Relaxed structures: Im-3m Nb(110) on C2/c YNbO4(010)

7 cells of Nb(110) on 2 of YNbO4(010), with [1-13] along [101]; the film is strained by +3.0% and −3.4% in the plane and +0.2% along its normal. The learned potential PET-MAD placed the film on the substrate, for up to three pairs of terminations. DFT then relaxed up to 6 Å on each side of the interface, with the rest of the substrate held and the rest of the film rigid, and the same atoms of each slab alone.

The interface (Nb51O64Y16), relaxed in r2SCAN+rVV10:
131
Lattice="0.4014 5.2699 0 -10.1459 0 0 0 0 46.08" pbc="T T F"
O -7.354 1.097 7.105
O -2.281 1.097 7.105
O -4.921 4.184 7.106
O 0.152 4.184 7.106
Y -8.677 2.636 8.095
Y -3.604 2.636 8.095
Nb -6.341 0.003 8.16
Nb -1.269 0.003 8.16
O -5.114 1.264 8.987
O -0.041 1.264 8.987
O -7.162 4.005 8.982
O -2.089 4.005 8.982
O -7.705 1.314 9.793
O -2.632 1.314 9.793
O -9.645 3.956 9.793
O -4.572 3.956 9.793
Nb -8.878 0.001 10.568
Nb -3.805 0.001 10.568
Y -6.139 2.635 10.817
Y -1.066 2.635 10.817
O -5.012 0.844 11.693
O 0.061 0.844 11.693
O -7.269 4.426 11.691
O -2.196 4.426 11.691
O -7.483 1.791 12.576
O -2.41 1.791 12.576
O -9.871 3.479 12.576
O -4.798 3.479 12.576
Y -6.341 0 13.475
Y -1.268 0 13.475
Nb -8.677 2.635 13.716
Nb -3.604 2.635 13.716
O -9.838 1.34 14.536
O -4.765 1.34 14.536
O -7.516 3.93 14.536
O -2.443 3.93 14.536
O -7.301 1.34 15.231
O -2.228 1.34 15.231
O -4.98 3.93 15.231
O 0.093 3.93 15.231
Nb -6.141 2.635 16.05
Nb -1.068 2.635 16.05
Y -8.878 0 16.292
Y -3.805 0 16.292
O -4.946 1.791 17.19
O 0.127 1.791 17.19
O -7.335 3.479 17.19
O -2.262 3.479 17.19
O -7.536 0.844 18.04
O -2.463 0.844 18.04
O -4.745 4.426 18.04
O 0.328 4.426 18.04
Y -8.677 2.635 18.938
Y -3.604 2.635 18.938
Nb -6.341 0 19.179
Nb -1.268 0 19.179
O -5.181 1.296 19.999
O -0.108 1.296 19.999
O -7.101 3.975 19.999
O -2.028 3.975 19.999
O -7.717 1.296 20.694
O -2.644 1.296 20.694
O -9.637 3.975 20.694
O -4.564 3.975 20.694
Nb -8.878 0 21.514
Nb -3.805 0 21.514
Y -6.141 2.635 21.755
Y -1.068 2.635 21.755
O -10.072 0.844 22.653
O -4.999 0.844 22.653
O -7.282 4.426 22.653
O -2.209 4.426 22.653
O -7.496 1.79 23.489
O -2.433 1.768 23.54
O -4.786 3.475 23.494
O 0.24 3.466 23.531
Y -1.255 0.001 24.43
Y -5.965 5.265 24.381
Nb -3.655 2.599 24.665
Nb -8.647 2.663 24.651
O -7.638 4.112 25.28
O -4.823 1.285 25.486
O -9.921 1.45 25.53
O -2.404 3.833 25.474
O -7.347 1.465 26.141
O -4.984 3.787 26.131
O -2.267 1.285 26.247
O 0.082 4.006 26.263
Y -8.795 0.027 27.035
Nb -1.062 2.627 26.957
Y -3.509 5.176 26.991
Nb -5.983 2.424 27.228
O -7.513 3.432 27.972
O -9.898 1.614 28.316
O -4.133 1.825 28.265
O -2.213 3.964 28.324
Nb -8.2 2.15 29.661
Nb -0.94 2.911 29.671
Nb -3.883 3.404 29.718
Nb -6.6 4.266 29.731
Nb -2.637 0.484 29.753
Nb -5.517 1.188 29.795
Nb -9.986 0.009 29.937
Nb -7.672 0.571 32.064
Nb -0.379 1.33 32.076
Nb -3.237 2.064 32.057
Nb -6.065 2.819 32.084
Nb -8.88 3.594 32.06
Nb -1.618 4.352 32.092
Nb -4.456 5.043 32.077
Nb -2.623 0.581 34.393
Nb -5.464 1.333 34.393
Nb -8.306 2.086 34.393
Nb -1.001 2.839 34.393
Nb -3.843 3.592 34.393
Nb -6.684 4.345 34.393
Nb -9.526 5.098 34.393
Nb -7.694 0.581 36.737
Nb -0.389 1.333 36.737
Nb -3.231 2.086 36.737
Nb -6.072 2.839 36.737
Nb -8.914 3.592 36.737
Nb -1.609 4.345 36.737
Nb -4.451 5.098 36.737
Nb -2.62 0.577 38.969
Nb -5.462 1.33 38.969
Nb -8.303 2.083 38.969
Nb -0.999 2.836 38.969
Nb -3.84 3.589 38.969
Nb -6.682 4.341 38.969
Nb -9.523 5.094 38.969

The strained slab of Im-3m Nb(110) alone (Nb35), relaxed in r2SCAN+rVV10:
35
Lattice="0.4014 5.2699 0 -10.1459 0 0 0 0 22.4" pbc="T T F"
Nb -2.642 0.505 6.626
Nb -5.484 1.258 6.626
Nb -8.325 2.011 6.626
Nb -1.021 2.764 6.626
Nb -3.862 3.517 6.626
Nb -6.704 4.27 6.626
Nb -9.545 5.022 6.626
Nb -7.715 0.508 8.857
Nb -0.411 1.261 8.857
Nb -3.253 2.014 8.857
Nb -6.094 2.767 8.857
Nb -8.935 3.519 8.857
Nb -1.631 4.272 8.857
Nb -4.473 5.025 8.857
Nb -2.644 0.508 11.198
Nb -5.486 1.261 11.198
Nb -8.327 2.013 11.198
Nb -1.023 2.766 11.198
Nb -3.864 3.519 11.198
Nb -6.706 4.272 11.198
Nb -9.547 5.025 11.198
Nb -7.715 0.508 13.542
Nb -0.41 1.26 13.542
Nb -3.252 2.013 13.542
Nb -6.093 2.766 13.542
Nb -8.935 3.519 13.542
Nb -1.631 4.272 13.542
Nb -4.472 5.025 13.542
Nb -2.641 0.504 15.774
Nb -5.483 1.257 15.774
Nb -8.324 2.01 15.774
Nb -1.02 2.763 15.774
Nb -3.861 3.516 15.774
Nb -6.703 4.269 15.774
Nb -9.544 5.021 15.774
